Relaxed surfaces of Ir2SiS3 (Pc)

Miller indices refer to the conventional cell with roughly a = 5.7 Å, b = 5.7 Å, c = 5.7 Å, beta = 90.3°. A slab's termination, or an adsorbate's site, needn't be the most stable one. Unless it was free, the lattice is the bulk crystal's, which may come from another functional.

A (100) slab (8 Ir, 12 S and 4 Si atoms), relaxed in r2SCAN+rVV10 with the first 12 atoms held:
24
Lattice="5.6952 0 0 0 5.6858 0 0 0 24.1492" pbc="T T F"
Si 4.931 0.75 10.047
Si 0.764 3.593 10.047
Ir 1.405 0.1 10.674
Ir 4.29 2.943 10.674
S 2.054 2.341 11.308
S 3.641 5.184 11.308
S 4.935 2.414 12.842
S 0.76 5.257 12.842
Ir 4.259 0.26 13.542
Ir 1.436 3.103 13.542
S 2.081 0.915 14.221
S 3.614 3.758 14.221
S 4.956 2.159 7.218
S 0.739 5.002 7.218
Ir 4.294 0.031 7.906
Ir 1.401 2.874 7.906
S 2.064 0.666 8.479
S 3.631 3.509 8.479
Si 4.897 1.025 15.789
Si 0.798 3.868 15.789
Ir 1.484 0.46 16.225
Ir 4.211 3.303 16.225
S 1.978 2.629 17.177
S 3.717 5.472 17.177

A (001) slab (8 Ir, 12 S and 4 Si atoms), relaxed in r2SCAN+rVV10 with the first 12 atoms held:
24
Lattice="5.687 0 0 0 5.6952 0 0 0 24.1465" pbc="T T F"
Si 2.24 0.764 10
S 0.731 3.614 10.017
Ir 0.024 1.436 10.641
Ir 2.839 4.29 10.677
S 3.446 2.054 11.306
S 4.982 4.935 11.3
Si 2.117 4.931 12.84
S 0.608 2.081 12.857
Ir 2.716 1.405 13.518
Ir 5.588 4.259 13.481
S 4.859 0.76 14.14
S 3.323 3.641 14.146
S 0.847 2.185 7.137
Si 2.214 5.043 7.533
Ir 2.942 1.441 7.854
Ir 0.168 4.235 7.915
S 3.618 3.607 8.269
S 5.133 0.762 8.386
Si 2.014 0.746 15.724
S 0.447 3.577 15.728
Ir 5.386 1.335 16.178
Ir 2.636 4.209 16.252
S 4.732 4.944 16.898
S 3.173 1.998 17.148

A (20-1) slab (16 Ir, 24 S and 8 Si atoms), relaxed in r2SCAN+rVV10 with the first 18 atoms held:
48
Lattice="5.6952 0 0 0 12.492 0 0 0 25.3039" pbc="T T F"
S 3.614 10.236 11.039
Si 4.931 7.091 11.125
Ir 4.259 0.002 11.429
Ir 1.405 6.227 11.388
S 3.641 5.403 11.679
S 4.935 2.238 11.785
S 2.081 0.275 12.332
Si 0.764 9.623 12.418
Ir 1.436 2.534 12.722
Ir 4.29 8.759 12.681
S 2.054 7.934 12.972
S 0.76 4.77 13.078
S 3.614 2.807 13.625
Si 4.931 12.155 13.712
Ir 4.259 5.065 14.015
Ir 1.405 11.29 13.974
S 3.641 10.466 14.265
S 4.935 7.302 14.371
S 1.56 2.723 7.152
Ir 1.467 4.888 7.737
S 0.711 7.018 7.948
S 3.653 5.235 8.274
S 3.619 0.232 8.801
Ir 1.378 1.186 8.892
Si 4.918 1.896 8.875
Ir 4.291 7.439 8.943
S 4.961 9.614 9.28
S 2.067 7.755 9.672
Si 0.716 4.589 9.854
Ir 4.253 3.707 10.062
Ir 1.411 9.964 10.202
S 2 2.83 10.345
S 0.776 12.171 10.555
S 2.096 5.336 14.855
Si 0.784 2.2 15.071
Ir 4.238 1.366 15.251
Ir 1.435 7.519 15.275
S 1.976 0.51 15.683
S 0.857 9.78 15.767
Si 4.836 4.596 16.243
S 3.6 7.934 16.218
Ir 4.393 10.109 16.361
Ir 1.47 4.126 16.565
S 4.631 12.225 16.901
S 3.631 3.001 17.051
Si 0.583 6.529 17.247
Ir 4.036 6.338 17.654
S 1.924 5.569 18.613
